Relaxed crystal structures

Hf36Al18BN18 (P-6m2), no spin, relaxed in r2SCAN:
{"group": "P-6m2", "cell": {"a": 9.561, "c": 14.302}, "sites": [["B", "1a", 0, 0, 0], ["Al", "3j", 0.1286, 0.8714, 0], ["Al", "3j", 0.4463, 0.5537, 0], ["Al", "3j", 0.7761, 0.2239, 0], ["Hf", "2g", 0, 0, 0.1566], ["Hf", "2h", "1/3", "2/3", 0.1602], ["Hf", "2i", "2/3", "1/3", 0.1614], ["Hf", "12o", 0.3352, 0.0003, 0.1621], ["N", "6n", 0.2226, 0.7774, 0.2514], ["N", "6n", 0.5557, 0.4443, 0.2519], ["N", "6n", 0.8882, 0.1118, 0.2501], ["Hf", "6n", 0.1107, 0.8893, 0.339], ["Hf", "6n", 0.4443, 0.5557, 0.3406], ["Hf", "6n", 0.7778, 0.2222, 0.3407], ["Al", "1b", 0, 0, 0.5], ["Al", "1d", "1/3", "2/3", 0.5], ["Al", "1f", "2/3", "1/3", 0.5], ["Al", "6m", 0.3316, -0.0001, 0.5]]}

Hf2AlN (P63/mmc), relaxed in PBEsol:
{"group": "P6_3/mmc", "cell": {"a": 3.17, "c": 14.17}, "sites": [["Hf", "4f", "1/3", "2/3", 0.5891], ["Al", "2c", "1/3", "2/3", 0.25], ["N", "2a", 0, 0, 0]]}

Hf36Al18N18S (Amm2), no spin, relaxed in r2SCAN:
{"group": "Amm2", "cell": {"a": 14.16, "b": 9.587, "c": 16.612}, "sites": [["Hf", "4c", 0.1546, 0, 0], ["Hf", "4c", 0.1583, 0, 0.3348], ["Hf", "4c", 0.1706, 0, 0.6656], ["Hf", "4c", 0.3388, 0, 0.1113], ["Hf", "4c", 0.3431, 0, 0.4431], ["Hf", "4c", 0.3476, 0, 0.7779], ["Hf", "8f", 0.1567, 0.1648, 0.8339], ["Hf", "8f", 0.1617, 0.1691, 0.1667], ["Hf", "8f", 0.1684, 0.1633, 0.5025], ["Hf", "8f", 0.3382, 0.1648, 0.9446], ["Hf", "8f", 0.3392, 0.1652, 0.2787], ["Hf", "8f", 0.3512, 0.1659, 0.6124], ["Al", "2a", 0, 0, 0.1178], ["Al", "2a", 0, 0, 0.4503], ["Al", "2a", 0, 0, 0.7446], ["Al", "2a", 0, 0, 0.8885], ["Al", "2b", 0.5, 0, 0.332], ["Al", "2b", 0.5, 0, 0.9991], ["Al", "4d", 0, 0.162, 0.2747], ["Al", "4d", 0, 0.1616, 0.6104], ["Al", "4d", 0, 0.2161, 0.9616], ["Al", "4e", 0.5, 0.1455, 0.1729], ["Al", "4e", 0.5, 0.1738, 0.4883], ["Al", "4e", 0.5, 0.1833, 0.8417], ["N", "4c", 0.2486, 0, 0.2226], ["N", "4c", 0.2519, 0, 0.8876], ["N", "4c", 0.2599, 0, 0.5568], ["N", "8f", 0.2501, 0.1674, 0.3889], ["N", "8f", 0.2529, 0.1675, 0.0568], ["N", "8f", 0.2543, 0.1661, 0.7231], ["S", "2b", 0.5, 0, 0.669]]}
